Relaxed structures: P-3m1 Ho2O2Se(01-11) on P4/nmm CaHCl(001)

2 cells of Ho2O2Se(01-11) on 4 of CaHCl(001), with [2-1-10] along [100]; the film is strained by +1.5% and +0.5% in the plane and −0.6% along its normal. The learned potential PET-MAD placed the film on the substrate, for up to three pairs of terminations. DFT then relaxed up to 6 Å on each side of the interface, with the rest of the substrate held and the rest of the film rigid, and the same atoms of each slab alone.

The interface (24 Ca, 24 Cl, 24 H, 28 Ho, 28 O and 14 Se atoms), relaxed in r2SCAN+rVV10:
142
Lattice="3.8077 0 0 0 15.231 0 0 0 53.76" pbc="T T F"
Cl 1.905 0.006 7.133
Cl 1.905 3.813 7.133
Cl 1.905 7.621 7.133
Cl 1.905 11.429 7.133
Ca 0.002 1.907 8.281
Ca 0.002 5.715 8.281
Ca 0.002 9.522 8.281
Ca 0.002 13.33 8.281
H 3.806 0.002 9.59
H 1.902 1.907 9.59
H 3.806 3.809 9.59
H 1.902 5.715 9.59
H 3.806 7.617 9.59
H 1.902 9.523 9.59
H 3.806 11.425 9.59
H 1.902 13.33 9.59
Ca 1.901 0.003 10.902
Ca 1.901 3.811 10.902
Ca 1.901 7.618 10.902
Ca 1.901 11.426 10.902
Cl 0 1.904 11.961
Cl 0 5.712 11.961
Cl 0 9.519 11.961
Cl 0 13.327 11.961
Cl 1.904 0 14.005
Cl 1.904 3.808 14.005
Cl 1.904 7.615 14.005
Cl 1.904 11.423 14.005
Ca 0 1.904 15.064
Ca 0 5.712 15.064
Ca 0 9.519 15.064
Ca 0 13.327 15.064
H 0 0 16.387
H 1.904 1.904 16.387
H 0 3.808 16.387
H 1.904 5.712 16.387
H 0 7.615 16.387
H 1.904 9.519 16.387
H 0 11.423 16.387
H 1.904 13.327 16.387
Ca 1.904 0 17.709
Ca 1.904 3.808 17.709
Ca 1.904 7.615 17.709
Ca 1.904 11.423 17.709
Cl 0 1.904 18.768
Cl 0 5.712 18.768
Cl 0 9.519 18.768
Cl 0 13.327 18.768
Cl 1.904 0 20.812
Cl 1.904 3.808 20.812
Cl 1.904 7.615 20.812
Cl 1.904 11.423 20.812
Ca 3.732 1.909 21.877
Ca 3.807 5.707 21.863
Ca 0.078 9.525 21.88
Ca 0.002 13.322 21.865
H 1.769 1.904 23.165
H 3.721 3.835 23.192
H 1.906 5.707 23.218
H 0.078 7.592 23.188
H 2.041 9.52 23.167
H 0.087 11.45 23.194
H 1.904 13.323 23.22
H 3.731 15.208 23.188
Ca 1.743 3.804 24.538
Ca 2.03 7.611 24.497
Ca 2.068 11.419 24.545
Ca 1.779 15.228 24.497
Cl 3.52 1.906 25.411
Cl 0.29 9.519 25.412
Cl 0.023 5.723 25.626
Cl 3.788 13.34 25.627
O 1.166 3.564 27.457
O 2.641 11.18 27.453
Se 1.108 0.25 28.07
Ho 3.027 2.594 28.111
Se 2.701 7.865 28.07
Ho 0.781 10.209 28.11
Ho 1.031 5.548 28.398
Ho 2.776 13.163 28.397
O 2.972 4.612 29.134
O 0.836 12.227 29.133
O 2.928 2.07 30.291
O 0.882 9.686 30.29
Ho 1.011 1.068 30.982
Ho 2.798 8.683 30.982
Se 0.956 6.406 31.138
Se 2.853 14.021 31.137
Ho 2.909 4.11 31.292
Ho 0.9 11.725 31.291
O 1.004 3.118 31.986
O 2.806 10.734 31.986
O 0.952 0.611 33.212
O 2.856 8.226 33.212
Ho 0.951 7.222 33.944
Ho 2.855 14.837 33.944
Se 2.856 4.954 34.062
Se 0.952 12.569 34.062
Ho 0.954 2.683 34.178
Ho 2.858 10.299 34.178
O 2.857 1.68 34.909
O 0.953 9.296 34.909
O 0.952 6.768 36.147
O 2.856 14.383 36.147
Ho 2.855 5.763 36.879
Ho 0.951 13.379 36.879
Se 0.952 3.495 36.996
Se 2.856 11.111 36.996
Ho 2.858 1.225 37.113
Ho 0.954 8.841 37.113
O 0.953 0.222 37.843
O 2.857 7.838 37.843
O 2.856 5.31 39.081
O 0.952 12.925 39.081
Ho 0.951 4.305 39.813
Ho 2.855 11.921 39.813
Se 2.856 2.037 39.931
Se 0.952 9.653 39.931
Ho 2.858 7.382 40.047
Ho 0.954 14.998 40.047
O 0.953 6.379 40.778
O 2.857 13.995 40.778
O 0.953 3.883 42.034
O 2.857 11.499 42.034
Ho 2.856 2.883 42.73
Ho 0.953 10.499 42.73
Se 0.951 0.583 42.866
Se 2.855 8.198 42.866
Ho 0.953 5.937 43.058
Ho 2.857 13.552 43.058
O 2.857 4.926 43.783
O 0.953 12.542 43.783
O 2.857 2.361 44.881
O 0.954 9.976 44.881
Ho 0.951 1.407 45.614
Ho 2.855 9.023 45.614
Ho 2.856 4.383 45.973
Ho 0.952 11.998 45.973
Se 0.952 6.779 46.085
Se 2.856 14.395 46.085
O 0.952 3.392 46.556
O 2.856 11.008 46.556

The strained slab of P-3m1 Ho2O2Se(01-11) alone (28 Ho, 28 O and 14 Se atoms), relaxed in r2SCAN+rVV10:
70
Lattice="3.8077 0 0 0 15.231 0 0 0 33.6" pbc="T T F"
O 0.955 3.585 7.354
O 2.859 11.2 7.354
Se 0.955 0.209 7.787
Se 2.859 7.825 7.787
Ho 2.859 2.621 7.907
Ho 0.955 10.236 7.907
Ho 0.955 5.576 8.258
Ho 2.858 13.192 8.258
O 2.859 4.629 8.973
O 0.955 12.244 8.973
O 2.859 2.064 10.069
O 0.955 9.679 10.069
Ho 0.955 1.062 10.767
Ho 2.859 8.678 10.767
Se 0.955 6.411 10.961
Se 2.859 14.026 10.961
Ho 2.859 4.1 11.1
Ho 0.955 11.715 11.1
O 0.955 3.107 11.784
O 2.859 10.723 11.784
O 0.954 0.611 13.016
O 2.858 8.226 13.016
Ho 0.954 7.222 13.748
Ho 2.857 14.837 13.748
Se 2.858 4.954 13.865
Se 0.954 12.569 13.865
Ho 0.957 2.683 13.982
Ho 2.86 10.299 13.982
O 2.86 1.68 14.713
O 0.956 9.296 14.713
O 0.954 6.768 15.951
O 2.858 14.383 15.951
Ho 2.857 5.763 16.682
Ho 0.954 13.379 16.682
Se 0.954 3.495 16.8
Se 2.858 11.111 16.8
Ho 2.86 1.225 16.916
Ho 0.957 8.84 16.916
O 0.956 0.222 17.647
O 2.86 7.838 17.647
O 2.858 5.31 18.885
O 0.954 12.925 18.885
Ho 0.954 4.305 19.616
Ho 2.857 11.921 19.616
Se 2.858 2.037 19.734
Se 0.954 9.653 19.734
Ho 2.86 7.382 19.851
Ho 0.957 14.998 19.851
O 0.956 6.379 20.581
O 2.86 13.995 20.581
O 0.955 3.883 21.837
O 2.859 11.499 21.837
Ho 2.859 2.883 22.533
Ho 0.955 10.499 22.533
Se 0.954 0.582 22.67
Se 2.857 8.198 22.67
Ho 0.956 5.937 22.862
Ho 2.859 13.552 22.862
O 2.859 4.926 23.586
O 0.955 12.542 23.586
O 2.86 2.361 24.685
O 0.956 9.976 24.685
Ho 0.953 1.407 25.417
Ho 2.857 9.023 25.417
Ho 2.858 4.383 25.777
Ho 0.954 11.998 25.777
Se 0.955 6.779 25.889
Se 2.858 14.395 25.889
O 0.954 3.392 26.36
O 2.858 11.008 26.36
